Relaxed structures from a DFT study of a neutral Sb atom on Si's site in clean Si(001)-2×1

They can include metastable forms and reference structures, such as a clean host or a free molecule. Learned potentials proposed many of the starting structures, and made any amorphous part.

A slab (H32SbSi223, net moment 1 μB), relaxed in r2SCAN+rVV10 with the first 64 atoms held:
256
Lattice="15.3748 0 0 0 15.3748 0 0 0 32.5" pbc="T T F"
H 1.133 1.922 6
H 2.711 1.922 6
H 4.977 1.922 6
H 6.554 1.922 6
H 8.82 1.922 6
H 10.398 1.922 6
H 12.664 1.922 6
H 14.242 1.922 6
H 1.133 5.766 6
H 2.711 5.766 6
H 4.977 5.766 6
H 6.554 5.766 6
H 8.82 5.766 6
H 10.398 5.766 6
H 12.664 5.766 6
H 14.242 5.766 6
H 1.133 9.609 6
H 2.711 9.609 6
H 4.977 9.609 6
H 6.554 9.609 6
H 8.82 9.609 6
H 10.398 9.609 6
H 12.664 9.609 6
H 14.242 9.609 6
H 1.133 13.453 6
H 2.711 13.453 6
H 4.977 13.453 6
H 6.554 13.453 6
H 8.82 13.453 6
H 10.398 13.453 6
H 12.664 13.453 6
H 14.242 13.453 6
Si 0 1.922 6.968
Si 3.844 1.922 6.968
Si 7.687 1.922 6.968
Si 11.531 1.922 6.968
Si 0 5.766 6.968
Si 3.844 5.766 6.968
Si 7.687 5.766 6.968
Si 11.531 5.766 6.968
Si 0 9.609 6.968
Si 3.844 9.609 6.968
Si 7.687 9.609 6.968
Si 11.531 9.609 6.968
Si 0 13.453 6.968
Si 3.844 13.453 6.968
Si 7.687 13.453 6.968
Si 11.531 13.453 6.968
Si 0 0 8.327
Si 3.844 0 8.327
Si 7.687 0 8.327
Si 11.531 0 8.327
Si 0 3.844 8.327
Si 3.844 3.844 8.327
Si 7.687 3.844 8.327
Si 11.531 3.844 8.327
Si 0 7.687 8.327
Si 3.844 7.687 8.327
Si 7.687 7.687 8.327
Si 11.531 7.687 8.327
Si 0 11.531 8.327
Si 3.844 11.531 8.327
Si 7.687 11.531 8.327
Si 11.531 11.531 8.327
Si 5.766 -0.001 9.689
Si 9.609 -0.001 9.681
Si 1.921 3.843 9.681
Si 5.765 3.842 9.688
Si 9.609 3.842 9.681
Si 13.453 3.843 9.688
Si 1.922 7.688 9.681
Si 5.766 7.689 9.688
Si 9.61 7.689 9.681
Si 13.453 7.688 9.688
Si 1.921 11.534 9.679
Si 5.766 11.533 9.688
Si 9.609 11.533 9.681
Si 13.454 11.534 9.687
Si 1.921 15.372 9.679
Si 13.454 15.372 9.687
Si 1.917 1.918 11.032
Si 9.61 1.92 11.036
Si 13.458 1.918 11.046
Si 1.919 5.766 11.036
Si 5.763 5.766 11.048
Si 9.612 5.766 11.034
Si 13.456 5.766 11.049
Si 1.917 9.613 11.032
Si 9.61 9.611 11.036
Si 13.458 9.613 11.046
Si 1.922 13.453 11.039
Si 9.609 13.453 11.039
Si 5.765 1.921 11.05
Si 5.765 9.611 11.05
Si 5.765 13.453 11.053
Si 13.454 13.453 11.053
Si 0.008 1.919 12.405
Si 3.829 1.912 12.395
Si 7.695 1.916 12.403
Si 11.529 1.912 12.395
Si 0.008 5.766 12.406
Si 3.833 5.766 12.401
Si 7.695 5.766 12.396
Si 11.525 5.765 12.4
Si 0.008 9.612 12.405
Si 3.829 9.62 12.395
Si 7.695 9.614 12.403
Si 11.529 9.62 12.395
Si 0.009 13.453 12.406
Si 3.836 13.453 12.406
Si 7.695 13.453 12.406
Si 11.523 13.453 12.406
Si 3.817 3.833 13.747
Si 11.54 3.834 13.748
Si 3.81 7.699 13.747
Si 11.533 7.698 13.746
Si 0.009 -0.002 13.767
Si 3.825 -0.001 13.767
Si 7.696 -0.001 13.769
Si 11.518 -0.001 13.766
Si 0.016 3.841 13.763
Si 7.704 3.845 13.755
Si 0.01 7.689 13.764
Si 7.697 7.686 13.756
Si 0.016 11.532 13.766
Si 3.832 11.533 13.768
Si 7.703 11.532 13.768
Si 11.525 11.533 13.768
Si 5.756 3.809 15.068
Si 9.628 3.81 15.123
Si 13.462 3.839 15.102
Si 5.747 7.722 15.069
Si 9.621 7.722 15.122
Si 13.452 7.692 15.101
Si 5.769 11.535 15.1
Si 13.459 11.534 15.102
Si 5.76 15.371 15.1
Si 13.45 15.372 15.101
Si 1.922 3.839 15.155
Si 1.915 7.692 15.155
Si 1.925 11.533 15.155
Si 9.614 11.535 15.153
Si 1.917 15.372 15.155
Si 9.607 15.371 15.152
Si 5.605 5.765 16.34
Si 9.768 5.766 16.417
Si 13.472 5.766 16.445
Si 1.918 1.919 16.526
Si 5.756 1.914 16.457
Si 9.619 1.914 16.531
Si 13.456 1.918 16.451
Si 1.902 5.765 16.522
Si 1.918 9.612 16.527
Si 5.756 9.617 16.458
Si 9.619 9.617 16.531
Si 13.456 9.612 16.452
Si 1.92 13.453 16.529
Si 5.764 13.453 16.456
Si 9.612 13.453 16.531
Si 13.454 13.453 16.454
Si 7.648 1.877 17.842
Si 7.649 9.654 17.842
Si 3.875 1.915 17.854
Si 11.577 1.913 17.853
Si 15.336 1.919 17.853
Si 3.84 5.765 17.868
Sb 7.646 5.767 17.863
Si 11.616 5.766 17.87
Si 15.335 5.766 17.858
Si 3.875 9.617 17.854
Si 11.577 9.617 17.853
Si 15.335 9.611 17.853
Si 3.881 13.452 17.852
Si 7.649 13.453 17.851
Si 11.572 13.453 17.852
Si 15.336 13.454 17.853
Si 15.34 -0.001 19.215
Si 3.873 3.833 19.216
Si 11.572 3.832 19.213
Si 15.295 3.84 19.212
Si 3.92 7.698 19.214
Si 11.616 7.699 19.215
Si 15.341 7.691 19.214
Si 3.874 11.536 19.219
Si 11.565 11.535 19.217
Si 15.293 11.532 19.213
Si 7.61 11.551 19.228
Si 3.921 15.37 19.217
Si 7.655 15.355 19.227
Si 11.61 15.37 19.217
Si 7.614 3.677 19.341
Si 7.662 7.855 19.343
Si 1.948 0 20.458
Si 1.891 3.843 20.46
Si 9.62 3.83 20.502
Si 1.947 7.69 20.46
Si 9.674 7.705 20.506
Si 1.89 11.534 20.457
Si 9.587 11.535 20.467
Si 9.64 15.373 20.465
Si 13.482 -0.001 20.689
Si 5.701 3.826 20.733
Si 13.427 3.84 20.692
Si 5.76 7.705 20.732
Si 13.485 7.689 20.693
Si 5.731 11.535 20.696
Si 13.424 11.531 20.688
Si 5.789 15.37 20.695
Si 1.924 1.92 21.791
Si 9.622 1.903 21.82
Si 1.922 5.767 21.788
Si 9.604 5.766 21.81
Si 1.922 9.614 21.79
Si 9.62 9.633 21.824
Si 1.918 13.454 21.791
Si 9.608 13.455 21.798
Si 5.757 1.9 22.122
Si 13.45 1.918 22.094
Si 5.769 5.765 22.112
Si 13.45 5.764 22.089
Si 5.755 9.629 22.122
Si 13.451 9.613 22.093
Si 5.763 13.453 22.102
Si 13.447 13.452 22.089
Si 3.721 1.806 23.347
Si 11.431 1.807 23.349
Si 0.11 2.025 23.323
Si 7.801 2.02 23.341
Si 0.109 5.66 23.322
Si 7.801 5.662 23.344
Si 3.725 5.868 23.332
Si 11.423 5.864 23.332
Si 3.719 9.512 23.345
Si 0.109 9.715 23.325
Si 7.798 9.719 23.345
Si 0.102 13.346 23.324
Si 7.799 13.347 23.333
Si 3.725 13.557 23.334
Si 11.419 13.556 23.328
Si 11.433 9.511 23.352
Si 2.851 3.84 24.07
Si 10.555 3.836 24.069
Si 0.982 7.687 24.059
Si 8.671 7.692 24.071
Si 2.839 11.537 24.075
Si 10.551 11.534 24.073
Si 0.979 15.37 24.062
Si 8.676 15.368 24.071
Si 0.626 3.843 24.777
Si 8.332 3.839 24.783
Si 3.2 7.685 24.784
Si 10.893 7.683 24.778
Si 0.614 11.532 24.78
Si 8.327 11.537 24.79
Si 3.195 15.366 24.792
Si 10.897 15.363 24.79

A slab (H32SbSi223, net moment 1 μB), relaxed in r2SCAN+rVV10 with the first 64 atoms held:
256
Lattice="15.3748 0 0 0 15.3748 0 0 0 32.5" pbc="T T F"
H 1.133 1.922 6
H 2.711 1.922 6
H 4.977 1.922 6
H 6.554 1.922 6
H 8.82 1.922 6
H 10.398 1.922 6
H 12.664 1.922 6
H 14.242 1.922 6
H 1.133 5.766 6
H 2.711 5.766 6
H 4.977 5.766 6
H 6.554 5.766 6
H 8.82 5.766 6
H 10.398 5.766 6
H 12.664 5.766 6
H 14.242 5.766 6
H 1.133 9.609 6
H 2.711 9.609 6
H 4.977 9.609 6
H 6.554 9.609 6
H 8.82 9.609 6
H 10.398 9.609 6
H 12.664 9.609 6
H 14.242 9.609 6
H 1.133 13.453 6
H 2.711 13.453 6
H 4.977 13.453 6
H 6.554 13.453 6
H 8.82 13.453 6
H 10.398 13.453 6
H 12.664 13.453 6
H 14.242 13.453 6
Si 0 1.922 6.968
Si 3.844 1.922 6.968
Si 7.687 1.922 6.968
Si 11.531 1.922 6.968
Si 0 5.766 6.968
Si 3.844 5.766 6.968
Si 7.687 5.766 6.968
Si 11.531 5.766 6.968
Si 0 9.609 6.968
Si 3.844 9.609 6.968
Si 7.687 9.609 6.968
Si 11.531 9.609 6.968
Si 0 13.453 6.968
Si 3.844 13.453 6.968
Si 7.687 13.453 6.968
Si 11.531 13.453 6.968
Si 0 0 8.327
Si 3.844 0 8.327
Si 7.687 0 8.327
Si 11.531 0 8.327
Si 0 3.844 8.327
Si 3.844 3.844 8.327
Si 7.687 3.844 8.327
Si 11.531 3.844 8.327
Si 0 7.687 8.327
Si 3.844 7.687 8.327
Si 7.687 7.687 8.327
Si 11.531 7.687 8.327
Si 0 11.531 8.327
Si 3.844 11.531 8.327
Si 7.687 11.531 8.327
Si 11.531 11.531 8.327
Si 5.766 -0.001 9.688
Si 9.608 -0.002 9.681
Si 1.922 3.843 9.681
Si 5.766 3.842 9.688
Si 9.61 3.842 9.681
Si 13.453 3.843 9.688
Si 1.921 7.688 9.681
Si 5.765 7.689 9.688
Si 9.609 7.689 9.681
Si 13.453 7.688 9.688
Si 1.921 11.534 9.679
Si 5.766 11.532 9.688
Si 9.609 11.533 9.681
Si 13.454 11.534 9.687
Si 1.921 15.372 9.679
Si 13.454 15.372 9.687
Si 1.917 1.918 11.032
Si 9.61 1.92 11.036
Si 13.458 1.918 11.046
Si 1.919 5.766 11.036
Si 5.763 5.766 11.048
Si 9.612 5.766 11.034
Si 13.456 5.766 11.05
Si 1.917 9.613 11.032
Si 9.61 9.611 11.036
Si 13.458 9.613 11.046
Si 1.922 13.453 11.039
Si 9.609 13.453 11.04
Si 5.765 1.921 11.05
Si 5.765 9.611 11.05
Si 5.765 13.453 11.053
Si 13.454 13.453 11.053
Si 0.009 1.919 12.405
Si 3.829 1.911 12.395
Si 7.695 1.917 12.403
Si 11.529 1.911 12.395
Si 0.008 5.765 12.406
Si 3.834 5.766 12.401
Si 7.695 5.765 12.396
Si 11.525 5.766 12.401
Si 0.009 9.612 12.405
Si 3.829 9.62 12.395
Si 7.695 9.614 12.403
Si 11.529 9.62 12.395
Si 0.009 13.452 12.406
Si 3.836 13.453 12.406
Si 7.695 13.452 12.406
Si 11.523 13.453 12.406
Si 3.81 3.833 13.747
Si 11.533 3.833 13.746
Si 3.817 7.699 13.748
Si 11.54 7.698 13.748
Si 0.016 -0.001 13.766
Si 3.832 -0.001 13.768
Si 7.703 -0.001 13.768
Si 11.525 -0.001 13.768
Si 0.01 3.841 13.764
Si 7.697 3.845 13.756
Si 0.016 7.689 13.763
Si 7.704 7.685 13.755
Si 0.01 11.532 13.767
Si 3.825 11.533 13.767
Si 7.696 11.532 13.769
Si 11.518 11.533 13.767
Si 5.747 3.809 15.07
Si 9.62 3.809 15.123
Si 13.452 3.839 15.101
Si 5.756 7.722 15.069
Si 9.628 7.721 15.123
Si 13.462 7.692 15.102
Si 5.76 11.535 15.101
Si 13.45 11.533 15.102
Si 5.769 15.371 15.1
Si 13.459 15.372 15.102
Si 1.915 3.839 15.155
Si 1.923 7.692 15.155
Si 1.917 11.533 15.155
Si 9.606 11.535 15.153
Si 1.925 15.373 15.155
Si 9.614 15.37 15.152
Si 5.605 5.766 16.341
Si 9.768 5.765 16.417
Si 13.472 5.765 16.445
Si 1.918 1.919 16.527
Si 5.756 1.914 16.459
Si 9.619 1.913 16.532
Si 13.456 1.919 16.451
Si 1.902 5.766 16.522
Si 1.918 9.613 16.527
Si 5.756 9.617 16.458
Si 9.619 9.617 16.532
Si 13.456 9.613 16.451
Si 1.92 13.453 16.529
Si 5.764 13.453 16.457
Si 9.612 13.453 16.531
Si 13.454 13.453 16.454
Si 7.649 1.877 17.843
Si 7.648 9.654 17.842
Si 3.875 1.913 17.855
Si 11.577 1.913 17.853
Si 15.335 1.92 17.853
Si 3.84 5.766 17.869
Sb 7.646 5.764 17.864
Si 11.615 5.765 17.869
Si 15.335 5.766 17.858
Si 3.875 9.616 17.855
Si 11.577 9.617 17.853
Si 15.336 9.613 17.853
Si 3.881 13.454 17.853
Si 7.649 13.453 17.852
Si 11.572 13.453 17.852
Si 15.336 13.453 17.852
Si 15.293 -0.001 19.213
Si 3.92 3.833 19.215
Si 11.615 3.831 19.214
Si 15.341 3.841 19.213
Si 3.873 7.698 19.217
Si 11.571 7.699 19.213
Si 15.295 7.692 19.212
Si 3.921 11.536 19.218
Si 11.61 11.535 19.217
Si 15.34 11.533 19.215
Si 7.655 11.551 19.227
Si 3.874 15.37 19.22
Si 7.61 15.354 19.229
Si 11.564 15.37 19.217
Si 7.661 3.676 19.343
Si 7.614 7.853 19.342
Si 1.89 0 20.458
Si 1.947 3.843 20.459
Si 9.673 3.824 20.506
Si 1.891 7.691 20.46
Si 9.62 7.7 20.502
Si 1.947 11.533 20.458
Si 9.64 11.532 20.465
Si 9.587 15.369 20.467
Si 13.423 0 20.688
Si 5.76 3.826 20.733
Si 13.485 3.842 20.692
Si 5.701 7.705 20.735
Si 13.427 7.691 20.692
Si 5.789 11.535 20.696
Si 13.481 11.532 20.688
Si 5.731 15.371 20.697
Si 1.922 1.921 21.791
Si 9.62 1.896 21.824
Si 1.923 5.767 21.787
Si 9.603 5.763 21.81
Si 1.924 9.614 21.792
Si 9.622 9.628 21.82
Si 9.608 13.449 21.797
Si 1.919 13.454 21.791
Si 5.755 1.901 22.123
Si 13.451 1.919 22.092
Si 5.768 5.765 22.113
Si 13.45 5.766 22.089
Si 5.756 9.63 22.123
Si 13.45 9.614 22.093
Si 5.763 13.452 22.103
Si 13.447 13.454 22.088
Si 0.108 1.814 23.325
Si 7.798 1.812 23.345
Si 3.719 2.021 23.345
Si 3.724 5.661 23.334
Si 11.423 5.668 23.331
Si 0.109 5.87 23.32
Si 7.8 5.868 23.346
Si 0.108 9.504 23.323
Si 7.802 9.511 23.342
Si 3.72 9.725 23.349
Si 11.432 9.726 23.348
Si 3.725 13.348 23.336
Si 11.419 13.35 23.327
Si 0.102 13.558 23.322
Si 7.8 13.557 23.334
Si 11.434 2.022 23.351
Si 10.552 -0.001 24.07
Si 0.98 3.842 24.061
Si 8.671 3.839 24.071
Si 2.85 7.69 24.071
Si 10.556 7.697 24.066
Si 0.975 11.534 24.063
Si 8.678 11.536 24.074
Si 2.84 15.369 24.074
Si 3.199 3.847 24.787
Si 10.895 3.85 24.776
Si 0.626 7.685 24.773
Si 8.335 7.692 24.782
Si 3.192 11.54 24.794
Si 10.9 11.544 24.79
Si 0.616 15.372 24.776
Si 8.33 15.369 24.787

A slab (H32SbSi223, net moment 1 μB), relaxed in r2SCAN+rVV10 with the first 64 atoms held:
256
Lattice="15.3748 0 0 0 15.3748 0 0 0 32.5" pbc="T T F"
H 1.133 1.922 6
H 2.711 1.922 6
H 4.977 1.922 6
H 6.554 1.922 6
H 8.82 1.922 6
H 10.398 1.922 6
H 12.664 1.922 6
H 14.242 1.922 6
H 1.133 5.766 6
H 2.711 5.766 6
H 4.977 5.766 6
H 6.554 5.766 6
H 8.82 5.766 6
H 10.398 5.766 6
H 12.664 5.766 6
H 14.242 5.766 6
H 1.133 9.609 6
H 2.711 9.609 6
H 4.977 9.609 6
H 6.554 9.609 6
H 8.82 9.609 6
H 10.398 9.609 6
H 12.664 9.609 6
H 14.242 9.609 6
H 1.133 13.453 6
H 2.711 13.453 6
H 4.977 13.453 6
H 6.554 13.453 6
H 8.82 13.453 6
H 10.398 13.453 6
H 12.664 13.453 6
H 14.242 13.453 6
Si 0 1.922 6.968
Si 3.844 1.922 6.968
Si 7.687 1.922 6.968
Si 11.531 1.922 6.968
Si 0 5.766 6.968
Si 3.844 5.766 6.968
Si 7.687 5.766 6.968
Si 11.531 5.766 6.968
Si 0 9.609 6.968
Si 3.844 9.609 6.968
Si 7.687 9.609 6.968
Si 11.531 9.609 6.968
Si 0 13.453 6.968
Si 3.844 13.453 6.968
Si 7.687 13.453 6.968
Si 11.531 13.453 6.968
Si 0 0 8.327
Si 3.844 0 8.327
Si 7.687 0 8.327
Si 11.531 0 8.327
Si 0 3.844 8.327
Si 3.844 3.844 8.327
Si 7.687 3.844 8.327
Si 11.531 3.844 8.327
Si 0 7.687 8.327
Si 3.844 7.687 8.327
Si 7.687 7.687 8.327
Si 11.531 7.687 8.327
Si 0 11.531 8.327
Si 3.844 11.531 8.327
Si 7.687 11.531 8.327
Si 11.531 11.531 8.327
Si 1.922 0 9.683
Si 5.765 0 9.689
Si 9.61 0 9.682
Si 13.453 0 9.69
Si 1.922 3.841 9.684
Si 5.76 3.827 9.681
Si 9.614 3.827 9.674
Si 13.453 3.842 9.692
Si 1.922 7.687 9.685
Si 5.768 7.687 9.686
Si 9.607 7.687 9.679
Si 13.453 7.687 9.693
Si 1.922 11.533 9.684
Si 5.761 11.548 9.681
Si 9.614 11.548 9.674
Si 13.453 11.533 9.692
Si 1.92 1.92 11.042
Si 9.613 1.916 11.046
Si 1.917 5.764 11.04
Si 5.732 5.752 11.03
Si 9.643 5.752 11.016
Si 1.917 9.611 11.04
Si 5.732 9.623 11.03
Si 9.643 9.623 11.017
Si 1.92 13.455 11.042
Si 9.613 13.458 11.046
Si 5.762 1.916 11.06
Si 13.455 1.92 11.056
Si 13.457 5.765 11.054
Si 13.457 9.61 11.054
Si 5.762 13.459 11.06
Si 13.455 13.454 11.056
Si 7.695 5.607 12.306
Si 7.695 9.768 12.306
Si 0.008 1.92 12.412
Si 3.832 1.918 12.411
Si 7.695 1.901 12.408
Si 11.527 1.918 12.411
Si 0.008 5.763 12.415
Si 3.826 5.755 12.417
Si 11.532 5.755 12.418
Si 0.008 9.611 12.415
Si 3.826 9.62 12.417
Si 11.532 9.62 12.418
Si 0.008 13.455 12.412
Si 3.831 13.457 12.411
Si 7.696 13.474 12.408
Si 11.527 13.457 12.411
Si 0.009 0 13.775
Si 3.825 0 13.777
Si 7.696 0 13.785
Si 11.518 0 13.777
Si 0.017 3.841 13.774
Si 3.826 3.835 13.777
Si 7.704 3.798 13.793
Si 11.531 3.835 13.777
Si 0.01 7.687 13.772
Si 3.781 7.688 13.762
Sb 7.697 7.687 13.789
Si 11.561 7.688 13.765
Si 0.016 11.534 13.774
Si 3.826 11.54 13.777
Si 11.531 11.54 13.777
Si 7.704 11.576 13.793
Si 5.756 0 15.112
Si 13.451 0 15.111
Si 5.759 3.836 15.111
Si 13.463 3.84 15.114
Si 13.47 7.687 15.123
Si 5.759 11.539 15.111
Si 13.463 11.535 15.114
Si 1.916 0 15.165
Si 9.61 0 15.165
Si 1.921 3.84 15.168
Si 9.625 3.836 15.165
Si 1.897 7.688 15.175
Si 5.594 7.687 15.235
Si 1.921 11.535 15.167
Si 9.625 11.539 15.165
Si 9.773 7.687 15.289
Si 1.92 1.919 16.539
Si 5.763 1.918 16.469
Si 9.612 1.917 16.544
Si 13.455 1.919 16.464
Si 5.75 5.729 16.501
Si 1.918 5.76 16.541
Si 13.458 5.76 16.465
Si 1.918 9.615 16.541
Si 5.75 9.646 16.502
Si 13.458 9.615 16.466
Si 1.92 13.456 16.54
Si 5.763 13.457 16.468
Si 9.612 13.457 16.544
Si 13.455 13.456 16.464
Si 9.627 5.729 16.578
Si 9.627 9.646 16.578
Si 3.879 1.921 17.864
Si 7.649 1.921 17.862
Si 11.575 1.92 17.864
Si 15.336 1.92 17.863
Si 3.864 5.754 17.887
Si 7.649 5.767 17.877
Si 11.592 5.753 17.886
Si 15.336 5.763 17.868
Si 3.863 9.621 17.887
Si 7.65 9.607 17.877
Si 11.592 9.621 17.886
Si 15.336 9.612 17.868
Si 3.879 13.454 17.864
Si 7.649 13.454 17.862
Si 11.575 13.454 17.864
Si 15.336 13.455 17.864
Si 3.922 0 19.225
Si 7.655 0 19.224
Si 11.611 0 19.225
Si 15.342 0 19.225
Si 3.87 3.832 19.239
Si 7.61 3.838 19.228
Si 11.573 3.832 19.239
Si 15.296 3.84 19.226
Si 3.921 7.687 19.23
Si 7.655 7.687 19.235
Si 11.614 7.687 19.231
Si 15.342 7.688 19.225
Si 3.87 11.543 19.239
Si 7.61 11.537 19.228
Si 11.573 11.543 19.239
Si 15.296 11.535 19.226
Si 1.948 0.001 20.468
Si 9.637 -0.001 20.466
Si 1.888 3.84 20.476
Si 9.584 3.842 20.47
Si 1.946 7.688 20.471
Si 9.64 7.686 20.472
Si 1.888 11.538 20.476
Si 9.584 11.532 20.47
Si 5.794 0 20.697
Si 13.484 0 20.699
Si 5.737 3.842 20.701
Si 13.432 3.839 20.707
Si 5.792 7.687 20.703
Si 13.486 7.687 20.703
Si 5.737 11.533 20.701
Si 13.432 11.536 20.707
Si 1.92 1.919 21.803
Si 9.61 1.919 21.799
Si 1.921 5.766 21.801
Si 9.611 5.763 21.8
Si 1.921 9.611 21.799
Si 9.61 9.61 21.799
Si 1.919 13.459 21.805
Si 9.609 13.454 21.8
Si 5.767 1.92 22.101
Si 13.457 1.918 22.105
Si 5.766 5.764 22.101
Si 13.455 5.765 22.103
Si 5.766 9.611 22.101
Si 13.455 9.61 22.103
Si 5.767 13.455 22.101
Si 13.456 13.457 22.105
Si 3.734 1.817 23.335
Si 11.42 1.817 23.333
Si 0.113 2.022 23.341
Si 7.8 2.025 23.334
Si 0.112 5.66 23.338
Si 7.8 5.659 23.334
Si 3.733 5.87 23.334
Si 11.421 5.871 23.335
Si 3.732 9.506 23.333
Si 11.42 9.506 23.334
Si 0.113 9.712 23.337
Si 7.8 9.714 23.333
Si 7.8 13.349 23.334
Si 0.111 13.35 23.344
Si 3.734 13.56 23.335
Si 11.42 13.559 23.334
Si 8.676 -0.001 24.067
Si 2.857 3.843 24.067
Si 10.546 3.844 24.066
Si 0.991 7.686 24.068
Si 8.673 7.686 24.066
Si 2.857 11.533 24.067
Si 10.545 11.533 24.065
Si 0.991 15.373 24.077
Si 3.215 0.001 24.789
Si 10.896 0.002 24.784
Si 0.637 3.842 24.787
Si 8.325 3.842 24.784
Si 3.212 7.688 24.783
Si 10.894 7.689 24.782
Si 0.637 11.529 24.787
Si 8.325 11.531 24.783
